Relaxed structures: P63/mmc LiO(10-10) on Pnma Sb2Se3(100)

4 cells of LiO(10-10) on 2 of Sb2Se3(100), with [1-213] along [010]; the film is strained by +2.8% and −3.6% in the plane and +0.3% along its normal. The learned potential PET-MAD placed the film on the substrate, for up to three pairs of terminations. DFT then relaxed up to 6 Å on each side of the interface, with the rest of the substrate held and the rest of the film rigid, and the same atoms of each slab alone.

The interface (96 Li, 96 O, 32 Sb and 48 Se atoms), relaxed in r2SCAN+rVV10:
272
Lattice="-7.983 0 0 -3.9915 -11.6356 0 0 0 56" pbc="T T F"
Se -10.981 -9.415 7.161
Se -6.989 -9.415 7.161
Sb -8.989 -11.11 8.034
Sb -4.997 -11.11 8.034
Se -8.986 -6.355 7.979
Se -4.995 -6.355 7.979
Sb -6.991 -7.593 9.223
Sb -3 -7.593 9.223
Se -6.986 -1.552 9.158
Se -2.994 -1.552 9.158
Sb -8.986 -3.757 10.14
Sb -4.995 -3.757 10.14
Se -8.983 -10.143 10.412
Se -4.991 -10.143 10.412
Se -6.989 -5.22 11.243
Se -2.998 -5.22 11.243
Sb -6.99 -0.424 11.486
Sb -2.999 -0.424 11.486
Se -4.989 -2.251 12.311
Se -0.998 -2.251 12.311
Se -6.985 -8.068 13.266
Se -2.994 -8.068 13.266
Sb -8.981 -6.258 14.045
Sb -4.989 -6.258 14.045
Se -8.981 -11.002 14.257
Se -4.989 -11.002 14.257
Se -6.985 -4.331 15.146
Se -2.994 -4.331 15.146
Sb -10.977 -9.64 15.427
Sb -6.985 -9.64 15.427
Sb -4.989 -1.996 16.146
Sb -0.998 -1.996 16.146
Se -8.981 -7.304 16.427
Se -4.989 -7.304 16.427
Se -6.985 -0.633 17.316
Se -2.994 -0.633 17.316
Sb -6.985 -5.378 17.528
Sb -2.994 -5.378 17.528
Se -8.981 -3.567 18.308
Se -4.989 -3.567 18.308
Se -10.977 -9.385 19.262
Se -6.985 -9.385 19.262
Sb -8.981 -11.196 20.041
Sb -4.989 -11.196 20.041
Se -8.981 -6.451 20.253
Se -4.989 -6.451 20.253
Se -6.985 -1.487 21.143
Se -2.994 -1.487 21.143
Sb -6.985 -7.814 21.423
Sb -2.994 -7.814 21.423
Sb -8.981 -3.822 22.143
Sb -4.989 -3.822 22.143
Se -8.981 -10.149 22.423
Se -4.989 -10.149 22.423
Se -6.985 -5.184 23.313
Se -2.994 -5.184 23.313
Sb -6.985 -0.44 23.525
Sb -2.994 -0.44 23.525
Se -4.989 -2.251 24.304
Se -0.998 -2.251 24.304
Se -6.948 -8.076 25.222
Se -2.972 -8.07 25.198
Sb -4.952 -6.268 26.003
Sb -8.929 -6.177 26.028
Se -8.95 -10.973 26.245
Se -4.962 -11.036 26.297
Se -6.973 -4.335 27.091
Se -2.951 -4.349 27.107
Sb -6.944 -9.579 27.391
Sb -10.952 -9.543 27.366
Sb -4.949 -1.754 28.149
Sb -0.997 -1.828 28.263
Se -4.956 -7.356 28.365
Se -8.947 -7.31 28.366
Se -6.955 -0.542 29.446
Sb -6.954 -5.295 29.491
Sb -2.919 -5.333 29.49
Se -2.983 -0.565 29.499
Se -4.908 -3.548 30.161
Se -8.951 -3.596 30.368
Li -4.236 -9.624 32.13
Li -7.193 -0.867 32.123
Li -5.239 -6.716 32.164
Li -6.204 -3.711 32.31
O -6.481 -5.504 32.85
O -4.456 -11.324 32.906
O -10.998 -10.783 32.933
O -5.459 -8.424 32.892
O -4.008 -7.895 32.884
O -5.031 -5.011 32.954
O -7.433 -2.543 32.992
O -5.996 -2.005 33.037
Li -6.033 -10.358 33.894
Li -10.438 -8.88 33.894
Li -7.05 -7.461 33.903
Li -3.451 -5.954 33.924
Li -8.05 -4.522 33.915
Li -4.421 -2.978 33.949
Li -1.023 -1.587 33.893
Li -5.456 -0.144 33.912
O -8.531 -6.408 34.65
Li -11.725 -11.053 34.707
O -8.935 -9.881 34.66
O -7.527 -9.315 34.655
Li -4.742 -8.153 34.687
O -9.938 -6.976 34.655
Li -5.742 -5.242 34.72
O -2.956 -4.066 34.659
O -1.548 -3.5 34.661
O -3.936 -1.147 34.679
O -2.529 -0.584 34.675
Li -6.738 -2.312 34.775
Li -7.734 -11.047 35.579
O -4.957 -9.862 35.602
O -3.528 -9.325 35.607
Li -8.742 -8.151 35.576
O -5.958 -6.963 35.591
O -4.526 -6.434 35.608
Li -9.736 -5.24 35.579
O -6.955 -4.06 35.611
O -5.524 -3.525 35.625
Li -2.726 -2.318 35.586
O -7.953 -1.124 35.63
O -6.523 -0.585 35.641
Li -9.973 -10.328 36.497
Li -6.502 -8.877 36.491
Li -2.988 -7.425 36.496
Li -7.503 -5.974 36.498
Li -3.979 -4.5 36.503
Li -8.501 -3.065 36.507
Li -4.968 -1.577 36.513
Li -1.509 -0.142 36.499
O -8.447 -11.325 37.398
O -7.023 -10.779 37.398
Li -4.244 -9.599 37.393
O -9.446 -8.416 37.395
O -8.021 -7.87 37.392
Li -5.242 -6.691 37.392
O -2.462 -5.508 37.394
O -9.02 -4.964 37.394
Li -6.239 -3.782 37.401
O -3.458 -2.6 37.398
O -2.033 -2.056 37.401
Li -7.24 -0.87 37.407
O -4.467 -11.293 38.291
O -11.004 -10.814 38.292
Li -8.235 -9.598 38.307
O -5.465 -8.384 38.291
O -4.019 -7.905 38.292
Li -9.233 -6.689 38.307
O -6.463 -5.475 38.291
O -5.017 -4.996 38.292
Li -2.248 -3.78 38.307
O -7.461 -2.566 38.291
O -6.014 -2.087 38.292
Li -3.246 -0.872 38.307
Li -5.989 -10.328 39.198
Li -10.48 -8.876 39.194
Li -6.987 -7.419 39.198
Li -3.495 -5.967 39.194
Li -7.985 -4.51 39.198
Li -4.492 -3.058 39.194
Li -1 -1.601 39.198
Li -5.49 -0.149 39.194
Li -11.728 -11.053 40.085
O -8.957 -9.838 40.101
O -7.511 -9.359 40.103
Li -4.743 -8.144 40.085
O -9.955 -6.929 40.101
O -8.509 -6.45 40.103
Li -5.741 -5.235 40.085
O -2.97 -4.02 40.101
O -1.524 -3.541 40.103
Li -6.739 -2.326 40.085
O -3.968 -1.111 40.101
O -2.522 -0.633 40.103
Li -7.736 -11.053 41.001
O -4.966 -9.838 40.984
O -3.52 -9.359 40.986
Li -8.734 -8.144 41.001
O -5.964 -6.929 40.984
O -4.518 -6.45 40.986
Li -9.732 -5.235 41.001
O -6.962 -4.021 40.984
O -5.516 -3.541 40.986
Li -2.747 -2.326 41.001
O -7.96 -1.112 40.984
O -6.513 -0.632 40.986
Li -9.981 -10.33 41.888
Li -6.488 -8.874 41.892
Li -2.996 -7.421 41.888
Li -7.486 -5.965 41.892
Li -3.994 -4.513 41.888
Li -8.484 -3.056 41.892
Li -4.991 -1.604 41.888
Li -1.498 -0.147 41.892
O -8.458 -11.293 42.795
O -7.012 -10.814 42.797
Li -4.244 -9.598 42.779
O -9.456 -8.384 42.795
O -8.01 -7.905 42.797
Li -5.242 -6.689 42.779
O -2.471 -5.475 42.795
O -9.008 -4.996 42.797
Li -6.24 -3.78 42.779
O -3.469 -2.566 42.795
O -2.023 -2.087 42.797
Li -7.238 -0.871 42.779
O -4.467 -11.293 43.678
O -11.004 -10.814 43.68
Li -8.235 -9.598 43.695
O -5.465 -8.384 43.678
O -4.019 -7.905 43.68
Li -9.233 -6.689 43.695
O -6.463 -5.475 43.678
O -5.017 -4.996 43.68
Li -2.248 -3.78 43.695
O -7.461 -2.566 43.678
O -6.014 -2.087 43.68
Li -3.246 -0.872 43.695
Li -5.973 -10.305 44.577
Li -10.498 -8.899 44.575
Li -6.971 -7.396 44.577
Li -3.513 -5.99 44.575
Li -7.969 -4.487 44.577
Li -4.511 -3.081 44.575
Li -0.984 -1.578 44.577
Li -5.509 -0.172 44.575
Li -11.729 -11.053 45.496
O -8.946 -9.867 45.465
O -7.52 -9.332 45.467
Li -4.744 -8.145 45.496
O -9.944 -6.958 45.465
O -8.518 -6.423 45.467
Li -5.742 -5.236 45.496
O -2.958 -4.049 45.465
O -1.533 -3.514 45.467
Li -6.739 -2.327 45.496
O -3.956 -1.14 45.465
O -2.53 -0.605 45.467
Li -7.736 -11.055 46.346
Li -8.733 -8.146 46.346
Li -9.731 -5.237 46.346
Li -2.746 -2.328 46.346
O -4.947 -9.881 46.403
O -3.533 -9.317 46.403
O -5.945 -6.972 46.403
O -4.53 -6.408 46.403
O -6.943 -4.063 46.403
O -5.528 -3.5 46.403
O -7.94 -1.154 46.403
O -6.526 -0.591 46.403
Li -10.019 -10.348 47.153
Li -6.45 -8.857 47.159
Li -3.034 -7.439 47.153
Li -7.448 -5.948 47.159
Li -4.032 -4.53 47.153
Li -8.446 -3.039 47.159
Li -5.029 -1.621 47.153
Li -1.461 -0.131 47.159
O -8.458 -11.319 48.131
O -7.008 -10.791 48.132
O -9.456 -8.41 48.131
O -8.005 -7.882 48.132
O -2.471 -5.501 48.131
O -9.003 -4.973 48.132
O -3.468 -2.592 48.131
O -2.018 -2.064 48.132
Li -8.234 -9.599 48.859
Li -9.232 -6.69 48.859
Li -2.246 -3.781 48.859
Li -3.244 -0.872 48.859

The strained slab of P63/mmc LiO(10-10) alone (96 Li and 96 O atoms), relaxed in r2SCAN+rVV10:
192
Lattice="-7.983 0 0 -3.9915 -11.6356 0 0 0 30.24" pbc="T T F"
Li -4.241 -9.595 6.776
Li -5.238 -6.686 6.777
Li -6.237 -3.777 6.776
Li -7.236 -0.869 6.777
O -4.468 -11.315 7.505
O -11 -10.785 7.505
O -5.465 -8.405 7.504
O -4.014 -7.875 7.505
O -6.462 -5.496 7.504
O -5.011 -4.965 7.506
O -7.462 -2.588 7.505
O -6.011 -2.058 7.506
Li -6.034 -10.348 8.506
Li -10.43 -8.847 8.505
Li -7.032 -7.44 8.507
Li -3.445 -5.938 8.506
Li -8.029 -4.529 8.506
Li -4.444 -3.032 8.505
Li -1.045 -1.621 8.507
Li -5.441 -0.121 8.505
O -8.936 -9.88 9.247
O -7.528 -9.315 9.248
O -9.934 -6.971 9.247
O -8.525 -6.406 9.248
O -2.949 -4.062 9.247
O -1.541 -3.497 9.248
O -3.947 -1.153 9.247
O -2.539 -0.588 9.248
Li -11.725 -11.051 9.296
Li -4.74 -8.142 9.296
Li -5.738 -5.234 9.296
Li -6.736 -2.324 9.296
Li -7.734 -11.052 10.165
O -4.956 -9.864 10.192
O -3.526 -9.329 10.193
Li -8.732 -8.143 10.165
O -5.954 -6.955 10.192
O -4.524 -6.42 10.193
Li -9.729 -5.235 10.165
O -6.952 -4.046 10.192
O -5.522 -3.511 10.193
Li -2.745 -2.326 10.165
O -7.95 -1.137 10.192
O -6.52 -0.602 10.193
Li -9.967 -10.318 11.083
Li -6.5 -8.878 11.084
Li -2.982 -7.41 11.083
Li -7.498 -5.969 11.084
Li -3.979 -4.5 11.083
Li -8.497 -3.061 11.084
Li -4.976 -1.591 11.083
Li -1.512 -0.152 11.084
O -8.447 -11.324 11.974
O -7.022 -10.779 11.975
Li -4.243 -9.597 11.976
O -9.445 -8.415 11.974
O -8.02 -7.87 11.975
Li -5.241 -6.688 11.976
O -2.46 -5.506 11.974
O -9.018 -4.961 11.975
Li -6.238 -3.779 11.976
O -3.458 -2.597 11.974
O -2.033 -2.052 11.975
Li -7.237 -0.871 11.976
O -4.467 -11.291 12.865
O -11.003 -10.812 12.866
Li -8.235 -9.597 12.882
O -5.465 -8.382 12.865
O -4.018 -7.903 12.866
Li -9.232 -6.688 12.882
O -6.463 -5.473 12.865
O -5.016 -4.994 12.866
Li -2.247 -3.779 12.882
O -7.46 -2.564 12.865
O -6.014 -2.085 12.866
Li -3.245 -0.87 12.882
Li -5.988 -10.326 13.773
Li -10.479 -8.874 13.769
Li -6.986 -7.417 13.773
Li -3.494 -5.965 13.769
Li -7.984 -4.508 13.773
Li -4.492 -3.056 13.769
Li -0.999 -1.6 13.773
Li -5.49 -0.147 13.769
Li -11.727 -11.051 14.66
O -8.957 -9.836 14.675
O -7.511 -9.357 14.677
Li -4.742 -8.142 14.66
O -9.955 -6.928 14.675
O -8.509 -6.449 14.677
Li -5.74 -5.233 14.66
O -2.97 -4.019 14.675
O -1.524 -3.54 14.677
Li -6.738 -2.324 14.66
O -3.967 -1.11 14.675
O -2.521 -0.631 14.677
Li -7.736 -11.051 15.576
O -4.966 -9.836 15.559
O -3.519 -9.357 15.56
Li -8.733 -8.142 15.576
O -5.964 -6.928 15.559
O -4.517 -6.448 15.56
Li -9.731 -5.233 15.576
O -6.961 -4.019 15.559
O -5.515 -3.54 15.56
Li -2.746 -2.324 15.576
O -7.959 -1.11 15.559
O -6.513 -0.631 15.56
Li -9.98 -10.329 16.463
Li -6.487 -8.872 16.466
Li -2.995 -7.42 16.463
Li -7.485 -5.963 16.466
Li -3.993 -4.511 16.463
Li -8.483 -3.054 16.466
Li -4.991 -1.602 16.463
Li -1.498 -0.145 16.466
O -8.458 -11.291 17.369
O -7.012 -10.812 17.371
Li -4.243 -9.596 17.354
O -9.456 -8.382 17.369
O -8.01 -7.903 17.371
Li -5.241 -6.688 17.354
O -2.471 -5.473 17.369
O -9.008 -4.994 17.371
Li -6.239 -3.779 17.354
O -3.469 -2.564 17.369
O -2.023 -2.085 17.371
Li -7.237 -0.87 17.354
O -4.467 -11.291 18.253
O -11.003 -10.812 18.254
Li -8.235 -9.597 18.269
O -5.465 -8.382 18.253
O -4.018 -7.903 18.254
Li -9.232 -6.688 18.269
O -6.463 -5.473 18.253
O -5.016 -4.994 18.254
Li -2.247 -3.779 18.269
O -7.46 -2.564 18.253
O -6.014 -2.085 18.254
Li -3.245 -0.87 18.269
Li -10.498 -8.897 19.15
Li -3.513 -5.988 19.15
Li -4.511 -3.079 19.15
Li -5.508 -0.17 19.15
Li -5.973 -10.303 19.151
Li -6.97 -7.394 19.151
Li -7.968 -4.486 19.151
Li -0.983 -1.577 19.151
O -8.945 -9.865 20.039
O -7.519 -9.33 20.041
O -9.943 -6.956 20.039
O -8.517 -6.421 20.041
O -2.958 -4.047 20.039
O -1.532 -3.512 20.041
O -3.956 -1.138 20.039
O -2.53 -0.603 20.041
Li -11.728 -11.052 20.07
Li -4.743 -8.143 20.07
Li -5.741 -5.234 20.07
Li -6.739 -2.325 20.07
Li -7.735 -11.053 20.92
Li -8.733 -8.144 20.92
Li -9.731 -5.235 20.92
Li -2.746 -2.326 20.92
O -4.946 -9.879 20.977
O -3.532 -9.316 20.977
O -5.944 -6.97 20.977
O -4.53 -6.407 20.977
O -6.942 -4.061 20.977
O -5.528 -3.498 20.977
O -7.94 -1.152 20.977
O -6.526 -0.589 20.977
Li -10.018 -10.346 21.727
Li -6.449 -8.855 21.733
Li -3.033 -7.437 21.727
Li -7.447 -5.947 21.733
Li -4.031 -4.528 21.727
Li -8.445 -3.038 21.733
Li -5.029 -1.619 21.727
Li -1.46 -0.129 21.733
O -8.457 -11.318 22.705
O -7.007 -10.789 22.707
O -9.455 -8.409 22.705
O -8.005 -7.88 22.707
O -2.47 -5.5 22.705
O -9.003 -4.971 22.707
O -3.468 -2.591 22.705
O -2.018 -2.062 22.707
Li -8.233 -9.597 23.433
Li -9.231 -6.688 23.433
Li -2.246 -3.78 23.433
Li -3.244 -0.871 23.433
